Relaxed surfaces of AgPdZn3P3O12 (C2/c)

Miller indices refer to the conventional cell with roughly a = 11.8 Å, b = 12.7 Å, c = 6.5 Å, beta = 114.0°. A slab's termination, or an adsorbate's site, needn't be the most stable one. Unless it was free, the lattice is the bulk crystal's, which may come from another functional.

A (110) slab with CO added as an adsorbate (4 Ag, 1 C, 49 O, 12 P, 4 Pd and 12 Zn atoms), relaxed in r2SCAN+rVV10 with the first 42 atoms held:
82
Lattice="6.4285 0 0 2.3882 8.3418 0 0 0 30.8768" pbc="T T F"
O 3.073 4.037 6.055
O 5.639 3.965 6.093
Zn 7.549 4.176 6.55
Ag 2.984 7.183 6.462
P 4.353 4.222 6.895
O 6.035 0.911 7.391
O 4.401 5.644 7.495
O 7.847 5.792 7.579
O 2.054 0.594 7.931
O 1.09 2.926 8.05
O 4.295 3.157 8.101
Zn 4.149 1.107 8.245
P 0.781 1.408 8.229
O 6.486 7.482 8.779
P 7.657 6.48 8.919
Zn 4.554 6.981 8.992
O 2.495 7.248 9.321
O 6.843 1.483 9.757
Pd 7.194 3.442 9.995
Pd 4.017 3.55 10.099
O 7.328 5.464 10.056
O 3.9 1.534 10.231
O 4.392 5.521 10.333
O 4.642 8.13 10.903
Zn 0.215 0.016 11.139
P 3.505 0.53 11.366
O 7.07 7.883 11.556
P 3.998 5.59 11.845
O 7.084 3.716 12.003
O 3.586 4.083 11.992
Zn 7.219 5.857 12.119
O 2.799 6.493 12.134
O 3.269 1.238 12.708
O 6.501 1.312 12.703
O 5.205 5.981 12.697
P 6.722 2.755 13.181
Zn 3.426 3.025 13.689
O 5.47 3.304 13.866
Ag 3.965 8.236 14.1
O 1.464 2.751 14.195
O 7.352 5.591 14.182
Ag 4.852 0.106 14.277
O 3.348 5.036 14.508
Zn 5.391 5.318 14.687
P 2.096 5.586 15.193
O 3.613 2.366 15.687
O 2.321 7.031 15.667
O 5.547 7.109 15.667
O 6.022 1.857 16.247
Zn 1.6 2.491 16.267
O 5.228 4.264 16.385
O 1.734 4.626 16.371
P 4.82 2.756 16.538
O 1.751 0.466 16.826
P 5.318 7.821 17.009
Zn 8.608 8.332 17.229
O 4.18 0.225 17.465
O 4.433 2.827 18.053
O 4.931 6.817 18.146
O 1.478 2.89 18.342
Pd 4.81 4.8 18.275
Pd 1.614 4.912 18.377
O 1.971 6.866 18.591
O 6.332 1.089 19.066
Zn 4.294 1.351 19.4
P 1.157 1.866 19.474
O 2.349 0.895 19.62
P 8.07 6.959 20.131
Zn 4.705 7.262 20.127
O 4.569 5.197 20.277
O 7.726 5.44 20.313
O 6.802 7.778 20.436
O 0.937 2.554 20.818
O 4.465 2.717 20.886
O 2.843 7.405 20.936
P 4.493 4.15 21.475
Zn 1.306 4.195 21.8
Ag 5.829 1.508 22.203
O 5.77 4.309 22.333
O 3.204 4.394 22.275
C 5.915 0.097 23.596
O 8.354 7.536 24.271

A (110) slab (4 Ag, 48 O, 12 P, 4 Pd and 12 Zn atoms), relaxed in r2SCAN+rVV10 with the first 42 atoms held:
80
Lattice="6.4285 0 0 2.3882 8.3418 0 0 0 30.8768" pbc="T T F"
O 3.073 4.037 6.055
O 5.639 3.965 6.093
Zn 7.549 4.176 6.55
Ag 2.984 7.183 6.462
P 4.353 4.222 6.895
O 6.035 0.911 7.391
O 4.401 5.644 7.495
O 7.847 5.792 7.579
O 2.054 0.594 7.931
O 1.09 2.926 8.05
O 4.295 3.157 8.101
Zn 4.149 1.107 8.245
P 0.781 1.408 8.229
O 6.486 7.482 8.779
P 7.657 6.48 8.919
Zn 4.554 6.981 8.992
O 2.495 7.248 9.321
O 6.843 1.483 9.757
Pd 7.194 3.442 9.995
Pd 4.017 3.55 10.099
O 7.328 5.464 10.056
O 3.9 1.534 10.231
O 4.392 5.521 10.333
O 4.642 8.13 10.903
Zn 0.215 0.016 11.139
P 3.505 0.53 11.366
O 7.07 7.883 11.556
P 3.998 5.59 11.845
O 7.084 3.716 12.003
O 3.586 4.083 11.992
Zn 7.219 5.857 12.119
O 2.799 6.493 12.134
O 3.269 1.238 12.708
O 6.501 1.312 12.703
O 5.205 5.981 12.697
P 6.722 2.755 13.181
Zn 3.426 3.025 13.689
O 5.47 3.304 13.866
Ag 3.965 8.236 14.1
O 1.464 2.751 14.195
O 7.352 5.591 14.182
Ag 4.852 0.106 14.277
O 3.348 5.047 14.512
Zn 5.391 5.325 14.689
P 2.095 5.596 15.195
O 3.613 2.378 15.686
O 2.314 7.042 15.671
O 5.549 7.116 15.672
O 6.02 1.867 16.248
Zn 1.6 2.5 16.262
O 5.234 4.275 16.388
O 1.734 4.64 16.376
P 4.821 2.77 16.537
O 1.749 0.473 16.823
P 5.317 7.829 17.013
Zn 6.217 0.002 17.237
O 4.18 0.232 17.472
O 4.428 2.842 18.049
O 4.928 6.827 18.151
O 1.493 2.9 18.323
Pd 4.805 4.812 18.281
Pd 1.625 4.922 18.385
O 1.978 6.882 18.621
O 6.328 1.119 19.064
Zn 4.273 1.385 19.393
P 1.166 1.887 19.464
O 2.339 0.886 19.602
Zn 4.677 7.26 20.137
P 8.043 6.959 20.151
O 4.53 5.212 20.28
O 7.737 5.44 20.33
O 6.77 7.771 20.45
O 0.979 2.578 20.802
O 4.423 2.727 20.891
O 2.79 7.46 20.986
P 4.473 4.15 21.489
Zn 1.278 4.191 21.834
Ag 5.847 1.186 21.921
O 5.755 4.337 22.327
O 3.187 4.409 22.291

A (110) slab (4 Ag, 48 O, 12 P, 4 Pd and 12 Zn atoms), relaxed in HSE06+D4 with the first 42 atoms held:
80
Lattice="6.4285 0 0 2.3882 8.3418 0 0 0 30.8768" pbc="T T F"
O 3.073 4.037 6.055
O 5.639 3.965 6.093
Zn 7.549 4.176 6.55
Ag 2.984 7.183 6.462
P 4.353 4.222 6.895
O 6.035 0.911 7.391
O 4.401 5.644 7.495
O 7.847 5.792 7.579
O 2.054 0.594 7.931
O 1.09 2.926 8.05
O 4.295 3.157 8.101
Zn 4.149 1.107 8.245
P 0.781 1.408 8.229
O 6.486 7.482 8.779
P 7.657 6.48 8.919
Zn 4.554 6.981 8.992
O 2.495 7.248 9.321
O 6.843 1.483 9.757
Pd 7.194 3.442 9.995
Pd 4.017 3.55 10.099
O 7.328 5.464 10.056
O 3.9 1.534 10.231
O 4.392 5.521 10.333
O 4.642 8.13 10.903
Zn 0.215 0.016 11.139
P 3.505 0.53 11.366
O 7.07 7.883 11.556
P 3.998 5.59 11.845
O 7.084 3.716 12.003
O 3.586 4.083 11.992
Zn 7.219 5.857 12.119
O 2.799 6.493 12.134
O 3.269 1.238 12.708
O 6.501 1.312 12.703
O 5.205 5.981 12.697
P 6.722 2.755 13.181
Zn 3.426 3.025 13.689
O 5.47 3.304 13.866
Ag 3.965 8.236 14.1
O 1.464 2.751 14.195
O 7.352 5.591 14.182
Ag 4.852 0.106 14.277
O 3.339 5.042 14.515
Zn 5.388 5.318 14.688
P 2.09 5.591 15.192
O 3.615 2.375 15.691
O 2.308 7.031 15.66
O 5.54 7.113 15.663
O 6.014 1.867 16.249
Zn 1.598 2.493 16.265
O 5.225 4.267 16.389
O 1.732 4.643 16.374
P 4.82 2.766 16.535
O 1.747 0.455 16.82
P 5.308 7.813 17.003
Zn 8.597 8.331 17.228
O 4.167 0.209 17.463
O 4.432 2.841 18.043
O 4.923 6.797 18.124
O 1.482 2.893 18.332
Pd 4.801 4.794 18.262
Pd 1.615 4.904 18.365
O 1.963 6.847 18.592
O 6.329 1.099 19.048
Zn 4.268 1.368 19.372
P 1.162 1.862 19.452
O 2.332 0.867 19.58
P 8.038 6.925 20.116
Zn 4.675 7.232 20.109
O 4.533 5.169 20.246
O 7.732 5.409 20.291
O 6.773 7.736 20.423
O 0.976 2.533 20.796
O 4.438 2.696 20.88
O 2.784 7.415 20.945
P 4.477 4.121 21.458
Zn 1.278 4.165 21.802
Ag 5.843 1.141 21.933
O 5.75 4.323 22.296
O 3.192 4.379 22.254

A (110) slab with CO added as an adsorbate (4 Ag, 1 C, 49 O, 12 P, 4 Pd and 12 Zn atoms), relaxed in HSE06+D4 with the first 42 atoms held:
82
Lattice="6.4285 0 0 2.3882 8.3418 0 0 0 30.8768" pbc="T T F"
O 3.073 4.037 6.055
O 5.639 3.965 6.093
Zn 7.549 4.176 6.55
Ag 2.984 7.183 6.462
P 4.353 4.222 6.895
O 6.035 0.911 7.391
O 4.401 5.644 7.495
O 7.847 5.792 7.579
O 2.054 0.594 7.931
O 1.09 2.926 8.05
O 4.295 3.157 8.101
Zn 4.149 1.107 8.245
P 0.781 1.408 8.229
O 6.486 7.482 8.779
P 7.657 6.48 8.919
Zn 4.554 6.981 8.992
O 2.495 7.248 9.321
O 6.843 1.483 9.757
Pd 7.194 3.442 9.995
Pd 4.017 3.55 10.099
O 7.328 5.464 10.056
O 3.9 1.534 10.231
O 4.392 5.521 10.333
O 4.642 8.13 10.903
Zn 0.215 0.016 11.139
P 3.505 0.53 11.366
O 7.07 7.883 11.556
P 3.998 5.59 11.845
O 7.084 3.716 12.003
O 3.586 4.083 11.992
Zn 7.219 5.857 12.119
O 2.799 6.493 12.134
O 3.269 1.238 12.708
O 6.501 1.312 12.703
O 5.205 5.981 12.697
P 6.722 2.755 13.181
Zn 3.426 3.025 13.689
O 5.47 3.304 13.866
Ag 3.965 8.236 14.1
O 1.464 2.751 14.195
O 7.352 5.591 14.182
Ag 4.852 0.106 14.277
O 3.34 5.039 14.512
Zn 5.388 5.319 14.687
P 2.091 5.59 15.189
O 3.616 2.379 15.698
O 2.314 7.03 15.655
O 5.54 7.118 15.66
O 6.017 1.874 16.255
Zn 1.6 2.498 16.272
O 5.223 4.271 16.391
O 1.733 4.642 16.372
P 4.819 2.768 16.544
O 1.75 0.462 16.824
P 5.313 7.82 17
Zn 8.602 8.334 17.22
O 4.171 0.219 17.456
O 4.438 2.845 18.053
O 4.933 6.805 18.124
Pd 4.81 4.801 18.262
O 1.473 2.902 18.35
Pd 1.611 4.912 18.36
O 1.962 6.852 18.567
O 6.339 1.093 19.058
Zn 4.297 1.354 19.39
P 1.159 1.867 19.467
O 2.348 0.899 19.603
P 8.068 6.947 20.1
Zn 4.704 7.257 20.103
O 4.575 5.18 20.25
O 7.728 5.431 20.279
O 6.806 7.76 20.41
O 0.945 2.54 20.814
O 4.474 2.715 20.887
O 2.837 7.389 20.903
P 4.501 4.149 21.455
Zn 1.314 4.193 21.775
Ag 5.827 1.491 22.207
O 5.772 4.322 22.31
O 3.216 4.399 22.25
C 5.926 0.053 23.614
O 8.369 7.501 24.288
